Relaxed crystal structures

NaTl2LuF6 (C2/m), relaxed in r2SCAN:
{"group": "C2/m", "cell": {"a": 10.702, "b": 6.169, "c": 6.216, "beta": 125.47}, "sites": [["Na", "2a", 0, 0, 0], ["Tl", "4i", 0.2497, 0, 0.7453], ["Lu", "2d", 0, 0.5, 0.5], ["F", "4i", 0.2582, 0, 0.2104], ["F", "8j", 0.0265, 0.2568, 0.286]]}

Rb2NaLuF6 (C2/m), relaxed in r2SCAN:
{"group": "C2/m", "cell": {"a": 10.726, "b": 6.189, "c": 6.198, "beta": 125.3}, "sites": [["Rb", "4i", 0.2501, 0, 0.7502], ["Na", "2a", 0, 0, 0], ["Lu", "2d", 0, 0.5, 0.5], ["F", "4i", 0.2578, 0, 0.2743], ["F", "8j", 0.0083, 0.2577, 0.7504]]}

NaTl2RhF6 (Fm-3m), relaxed in r2SCAN:
{"group": "Fm-3m", "cell": {"a": 8.484}, "sites": [["Rh", "4a", 0, 0, 0], ["Na", "4b", 0.5, 0.5, 0.5], ["Tl", "8c", 0.25, 0.25, 0.25], ["F", "24e", 0.2343, 0, 0]]}

NaTlPb2F6 (P3m1), relaxed in r2SCAN:
{"group": "P3m1", "cell": {"a": 4.123, "c": 11.949}, "sites": [["F", "1a", 0, 0, 0], ["Na", "1b", "1/3", "2/3", 0.1215], ["F", "1c", "2/3", "1/3", 0.1631], ["F", "1b", "1/3", "2/3", 0.3045], ["Pb", "1c", "2/3", "1/3", 0.3596], ["F", "1a", 0, 0, 0.4497], ["Tl", "1b", "1/3", "2/3", 0.6205], ["F", "1c", "2/3", "1/3", 0.7127], ["F", "1b", "1/3", "2/3", 0.8523], ["Pb", "1c", "2/3", "1/3", 0.9093]]}

NaLuHg2F6 (Cmcm), relaxed in r2SCAN:
{"group": "Cmcm", "cell": {"a": 5.444, "b": 21.43, "c": 5.376}, "sites": [["Na", "4c", 0, 0.0616, 0.25], ["Lu", "4c", 0, 0.4392, 0.25], ["Hg", "4c", 0, 0.8097, 0.25], ["Hg", "4c", 0, 0.6905, 0.25], ["F", "8e", 0.2717, 0, 0], ["F", "16h", 0.2611, 0.1221, 0.9891]]}

NaTl2LuF6 (Pmma), relaxed in r2SCAN:
{"group": "Pmma", "cell": {"a": 5.439, "b": 5.526, "c": 11.268}, "sites": [["Na", "2e", 0.25, 0, 0.1157], ["Lu", "2f", 0.25, 0.5, 0.8849], ["Tl", "2e", 0.25, 0, 0.6332], ["Tl", "2f", 0.25, 0.5, 0.3674], ["F", "4g", 0, 0.2745, 0], ["F", "8l", 0.9873, 0.263, 0.2315]]}
